Relaxed crystal structures

NdIr3 (R-3m), relaxed in r2SCAN:
{"group": "R-3m", "cell": {"a": 5.349, "c": 26.4}, "sites": [["Nd", "3a", 0, 0, 0], ["Nd", "6c", 0, 0, 0.1395], ["Ir", "3b", 0, 0, 0.5], ["Ir", "6c", 0, 0, 0.3318], ["Ir", "18h", 0.1646, 0.8354, 0.4139]]}

ThIr3 (R-3m), relaxed in r2SCAN:
{"group": "R-3m", "cell": {"a": 5.341, "c": 26.644}, "sites": [["Th", "3a", 0, 0, 0], ["Th", "6c", 0, 0, 0.1384], ["Ir", "3b", 0, 0, 0.5], ["Ir", "6c", 0, 0, 0.3331], ["Ir", "18h", 0.1665, 0.8335, 0.2517]]}
